Relaxed structures: P63/mmc MnSb(10-10) on I-42d CuAlS2(101)

4 cells of MnSb(10-10) on 3 of CuAlS2(101), with [2-423] along [1-3-1]; the film is strained by +1.5% and −4.0% in the plane and +1.4% along its normal. The learned potential PET-MAD placed the film on the substrate, for up to three pairs of terminations. DFT then relaxed up to 6 Å on each side of the interface, with the rest of the substrate held and the rest of the film rigid, and the same atoms of each slab alone.

The interface (24 Al, 24 Cu, 32 Mn, 48 S and 32 Sb atoms), relaxed in r2SCAN+rVV10:
160
Lattice="7.9158 5.8518 0 -7.9158 5.8518 0 0 0 46.08" pbc="T T F"
S 1.328 1.626 6.929
S -1.311 7.478 6.929
S 3.966 7.478 6.929
S -3.97 5.178 7.861
S 1.307 5.178 7.861
S 6.584 5.178 7.861
Al -3.052 3.203 8.087
Al 2.225 3.203 8.087
Al -0.414 9.055 8.087
Al 0.011 0.973 8.567
Al -2.628 6.825 8.567
Al 2.65 6.825 8.567
S -1.227 2.791 9.271
S -3.866 8.643 9.271
S 1.412 8.643 9.271
Cu -5.121 4.574 9.73
Cu 0.156 4.574 9.73
Cu 5.434 4.574 9.73
S -6.626 6.269 10.384
S -1.349 6.269 10.384
S 3.929 6.269 10.384
Cu -2.68 2.208 10.933
Cu 2.597 2.208 10.933
Cu -0.042 8.059 10.933
S -3.945 4.004 11.61
S 1.332 4.004 11.61
S -1.307 9.855 11.61
Al -2.639 5.755 12.158
Al 2.639 5.755 12.158
Al 0 11.607 12.158
S -1.285 1.663 12.747
S -3.923 7.515 12.747
S 1.354 7.515 12.747
Al 0 3.424 13.336
Al -2.639 9.276 13.336
Al 2.639 9.276 13.336
S -6.597 5.169 13.893
S -1.319 5.169 13.893
S 3.958 5.169 13.893
Cu -5.277 6.945 14.513
Cu 0 6.945 14.513
Cu 5.277 6.945 14.513
S 1.285 2.853 15.102
S -1.354 8.705 15.102
S 3.923 8.705 15.102
Cu -2.639 4.614 15.691
Cu 2.639 4.614 15.691
Cu 0 10.466 15.691
S -3.958 6.39 16.311
S 1.319 6.39 16.311
S 6.597 6.39 16.311
Al 0 2.283 16.868
Al -2.639 8.134 16.868
Al 2.639 8.134 16.868
S -1.285 4.043 17.457
S 3.993 4.043 17.457
S 1.354 9.895 17.457
Al -5.277 5.803 18.046
Al 0 5.803 18.046
Al 5.277 5.803 18.046
S 1.319 1.696 18.604
S -1.319 7.548 18.604
S 3.958 7.548 18.604
Cu -2.639 3.472 19.223
Cu 2.639 3.472 19.223
Cu 0 9.324 19.223
S 1.283 5.208 19.796
S -3.995 5.257 19.802
S 6.614 5.272 19.76
Cu 2.579 7.009 20.349
Cu -2.574 6.967 20.438
Cu 0.048 1.168 20.489
S -3.945 8.724 20.986
S -1.365 2.877 21.103
S 1.316 8.778 21.054
Al 5.284 4.64 21.451
Al -5.334 4.732 21.547
Al 0.036 4.597 21.58
S 3.983 6.413 22.057
S -1.157 6.432 22.166
S -6.571 6.459 22.359
Al 2.794 2.303 22.849
Al -2.822 2.408 22.801
Al 0.045 8.229 22.867
S -1.229 10.075 23.11
S -3.965 4.253 23.2
S 1.286 3.926 23.303
Cu 2.96 5.37 23.716
Cu -2.48 5.894 23.939
S -3.731 7.665 24.595
Cu 5.144 3.833 24.732
Cu -7.013 6.308 24.661
S 0.98 7.923 24.937
S 5.208 7.824 25.064
Cu 3.051 7.268 25.478
Cu -0.567 2.104 25.807
Sb -1.001 4.893 25.853
Sb -5.171 5.02 26.056
Sb 3.005 4.781 26.163
Sb -1.027 10.843 26.241
Mn -3.04 6.439 26.913
Mn -3.048 3.499 27.026
Mn 0.913 6.411 27.029
Mn 0.92 9.258 27.121
Mn 0.914 3.503 27.287
Mn 4.904 6.431 27.32
Mn -7.012 6.459 27.314
Mn -2.962 9.37 27.404
Sb -4.975 7.822 28.443
Sb -1.049 7.773 28.404
Sb 2.9 7.911 28.435
Sb -1.086 2.083 28.559
Sb -3.028 4.963 29.504
Sb 0.937 4.992 29.599
Sb 0.939 10.794 29.59
Sb 4.913 4.977 29.695
Mn 2.909 3.501 30.833
Mn -4.987 6.402 30.838
Mn -1.056 6.41 30.823
Mn 2.91 6.432 30.827
Mn -1.025 9.327 30.821
Mn 2.931 9.36 30.829
Mn -1.053 3.542 30.865
Mn 6.902 6.414 30.875
Sb 0.941 2.035 32.046
Sb -3.017 7.887 32.046
Sb 0.941 7.887 32.046
Sb 4.899 7.887 32.046
Sb -4.995 4.961 33.253
Sb -1.038 4.961 33.253
Sb 2.92 4.961 33.253
Sb -1.038 10.813 33.253
Mn -3.017 3.498 34.46
Mn 0.941 3.498 34.46
Mn -6.974 6.424 34.46
Mn -3.017 6.424 34.46
Mn 0.941 6.424 34.46
Mn 4.899 6.424 34.46
Mn -3.017 9.35 34.46
Mn 0.941 9.35 34.46
Sb -1.038 2.035 35.667
Sb -4.996 7.887 35.667
Sb -1.038 7.887 35.667
Sb 2.92 7.887 35.667
Sb -3.017 4.961 36.874
Sb 0.941 4.961 36.874
Sb 4.899 4.961 36.874
Sb 0.941 10.813 36.874
Mn -1.038 3.498 38.081
Mn 2.92 3.498 38.081
Mn -4.995 6.424 38.081
Mn -1.038 6.424 38.081
Mn 2.92 6.424 38.081
Mn 6.878 6.424 38.081
Mn -1.038 9.35 38.081
Mn 2.92 9.35 38.081
Sb 0.941 2.035 39.288
Sb -3.017 7.887 39.288
Sb 0.941 7.887 39.288
Sb 4.899 7.887 39.288

The strained slab of P63/mmc MnSb(10-10) alone (32 Mn and 32 Sb atoms), relaxed in r2SCAN+rVV10:
64
Lattice="7.9158 5.8518 0 -7.9158 5.8518 0 0 0 26.88" pbc="T T F"
Sb -5.105 4.878 6.751
Sb -1.147 4.878 6.751
Sb 2.811 4.878 6.751
Sb -1.147 10.73 6.751
Mn -3.126 3.476 8.042
Mn 0.832 3.476 8.042
Mn -7.084 6.281 8.042
Mn -3.126 6.281 8.042
Mn 0.832 6.281 8.042
Mn 4.79 6.281 8.042
Mn -3.126 9.328 8.042
Mn 0.832 9.328 8.042
Sb -1.147 1.952 9.209
Sb -5.105 7.804 9.209
Sb -1.147 7.804 9.209
Sb 2.811 7.804 9.209
Sb -3.126 4.878 10.441
Sb 0.832 4.878 10.441
Sb 4.789 4.878 10.441
Sb 0.832 10.73 10.441
Mn -1.148 3.414 11.624
Mn 2.81 3.414 11.624
Mn -5.105 6.343 11.624
Mn -1.147 6.343 11.624
Mn 2.81 6.343 11.624
Mn 6.768 6.343 11.624
Mn -1.148 9.266 11.624
Mn 2.81 9.266 11.624
Sb 0.832 1.952 12.836
Sb -3.126 7.804 12.836
Sb 0.832 7.804 12.836
Sb 4.789 7.804 12.836
Sb -5.105 4.878 14.043
Sb -1.147 4.878 14.043
Sb 2.81 4.878 14.043
Sb -1.148 10.73 14.043
Mn -3.126 3.416 15.251
Mn 0.832 3.416 15.251
Mn -7.084 6.341 15.251
Mn -3.126 6.341 15.251
Mn 0.832 6.341 15.251
Mn 4.789 6.341 15.251
Mn -3.126 9.267 15.251
Mn 0.832 9.267 15.251
Sb -1.148 1.952 16.458
Sb -5.105 7.804 16.458
Sb -1.148 7.804 16.458
Sb 2.81 7.804 16.458
Sb -3.126 4.878 17.665
Sb 0.832 4.878 17.665
Sb 4.789 4.878 17.665
Sb 0.832 10.73 17.665
Mn -1.148 3.416 18.872
Mn 2.81 3.416 18.872
Mn -5.105 6.341 18.872
Mn -1.148 6.341 18.872
Mn 2.81 6.341 18.872
Mn 6.768 6.341 18.872
Mn -1.147 9.267 18.872
Mn 2.81 9.267 18.872
Sb 0.832 1.952 20.079
Sb -3.126 7.804 20.079
Sb 0.832 7.804 20.079
Sb 4.789 7.804 20.079

The interface (24 Al, 24 Cu, 32 Mn, 48 S and 32 Sb atoms), relaxed in r2SCAN+rVV10:
160
Lattice="7.9158 5.8518 0 -7.9158 5.8518 0 0 0 46.08" pbc="T T F"
S -1.652 3.98 6.907
S 3.625 3.98 6.907
S 0.986 9.832 6.907
Cu -0.097 2.683 7.516
Cu -2.736 8.535 7.516
Cu 2.542 8.535 7.516
Cu -5.603 5.254 8.145
Cu -0.326 5.254 8.145
Cu 4.951 5.254 8.145
S 1.429 1.525 8.445
S -1.209 7.377 8.445
S 4.068 7.377 8.445
Al -2.554 3.387 8.849
Al 2.724 3.387 8.849
Al 0.085 9.239 8.849
S -3.888 5.112 9.563
S 1.389 5.112 9.563
S 6.666 5.112 9.563
Al -0.009 1.062 10.144
Al -2.648 6.914 10.144
Al 2.629 6.914 10.144
S -1.331 2.801 10.702
S -3.969 8.653 10.702
S 1.308 8.653 10.702
Cu -5.279 4.571 11.306
Cu -0.001 4.571 11.306
Cu 5.276 4.571 11.306
S -6.631 6.326 11.901
S -1.354 6.326 11.901
S 3.923 6.326 11.901
Cu -2.639 2.234 12.489
Cu 2.639 2.234 12.489
Cu 0 8.086 12.489
S -3.958 4.01 13.109
S 1.319 4.01 13.109
S -1.319 9.862 13.109
Al -2.639 5.755 13.667
Al 2.639 5.755 13.667
Al 0 11.607 13.667
S -1.285 1.663 14.256
S -3.923 7.515 14.256
S 1.354 7.515 14.256
Al 0 3.424 14.845
Al -2.639 9.276 14.845
Al 2.639 9.276 14.845
S -6.597 5.169 15.402
S -1.319 5.169 15.402
S 3.958 5.169 15.402
Cu -5.277 6.945 16.022
Cu 0 6.945 16.022
Cu 5.277 6.945 16.022
S 1.285 2.853 16.611
S -1.354 8.705 16.611
S 3.923 8.705 16.611
Cu -2.639 4.614 17.2
Cu 2.639 4.614 17.2
Cu 0 10.466 17.2
S -3.958 6.39 17.819
S 1.319 6.39 17.819
S 6.597 6.39 17.819
Al 0 2.283 18.377
Al -2.639 8.134 18.377
Al 2.639 8.134 18.377
S -1.285 4.043 18.966
S 3.993 4.043 18.966
S 1.354 9.895 18.966
Al -5.28 5.802 19.575
Al 0.025 5.784 19.566
Al 5.268 5.815 19.556
S 1.293 1.702 20.125
S -1.307 7.53 20.081
S 3.979 7.576 20.137
Cu 2.645 3.448 20.702
Cu -0.067 9.354 20.67
Cu -2.513 3.446 20.841
S 1.352 5.222 21.309
S 6.573 5.279 21.311
S -4.033 5.143 21.353
Cu -2.656 6.892 21.798
Cu -0.164 1.294 21.899
Cu 2.644 7.018 21.942
S -3.825 8.776 22.38
S 1.227 8.75 22.447
S -1.353 3.051 22.811
Al -5.437 4.664 23.08
Al 5.268 4.734 23.087
Al 0.174 4.686 23.16
S -1.328 6.315 23.542
S -6.556 6.559 23.494
S 4.163 6.6 23.597
Al 2.852 2.297 24.127
Al -0.176 8.157 24.097
S 1.694 4.121 24.811
S -1.399 9.898 24.847
Al -2.36 3.245 24.918
S -4.601 3.947 25.052
Sb 4.428 6.644 26.14
Sb -3.578 7.083 26.12
Sb 0.443 0.968 26.273
Sb 0.447 7.012 26.361
Mn 2.272 5.23 27.099
Mn -1.6 5.28 27.095
Mn -1.569 2.391 27.244
Mn 6.44 5.234 27.201
Mn -5.369 5.329 27.182
Mn 2.581 8.31 27.252
Mn -1.605 8.318 27.44
Mn 2.328 2.397 27.463
Sb 4.323 3.929 28.506
Sb 0.522 9.718 28.487
Sb -3.468 3.88 28.587
Sb 0.346 3.853 28.559
Sb 2.425 6.759 29.631
Sb 6.369 6.795 29.608
Sb -5.518 6.715 29.703
Sb -1.564 6.728 29.684
Mn 0.422 2.36 30.917
Mn 0.441 5.324 30.917
Mn 4.398 5.335 30.914
Mn -3.54 8.223 30.878
Mn 0.434 8.218 30.88
Mn 4.39 8.215 30.916
Mn 0.396 11.169 30.913
Mn -3.532 5.319 30.952
Sb -1.553 3.833 32.114
Sb 2.405 3.833 32.114
Sb -1.553 9.685 32.114
Sb 2.405 9.685 32.114
Sb 0.426 0.907 33.321
Sb -3.532 6.759 33.321
Sb 0.426 6.759 33.321
Sb 4.384 6.759 33.321
Mn -1.553 2.37 34.528
Mn 2.405 2.37 34.528
Mn -5.511 5.296 34.528
Mn -1.553 5.296 34.528
Mn 2.405 5.296 34.528
Mn 6.363 5.296 34.528
Mn -1.553 8.222 34.528
Mn 2.405 8.222 34.528
Sb -3.532 3.833 35.735
Sb 0.426 3.833 35.735
Sb 4.384 3.833 35.735
Sb 0.426 9.685 35.735
Sb -5.511 6.759 36.942
Sb -1.553 6.759 36.942
Sb 2.405 6.759 36.942
Sb 6.363 6.759 36.942
Mn 0.426 2.37 38.149
Mn -3.532 5.296 38.149
Mn 0.426 5.296 38.149
Mn 4.384 5.296 38.149
Mn -3.532 8.222 38.149
Mn 0.426 8.222 38.149
Mn 4.384 8.222 38.149
Mn 0.426 11.148 38.149
Sb -1.553 3.833 39.356
Sb 2.405 3.833 39.356
Sb -1.553 9.685 39.356
Sb 2.405 9.685 39.356
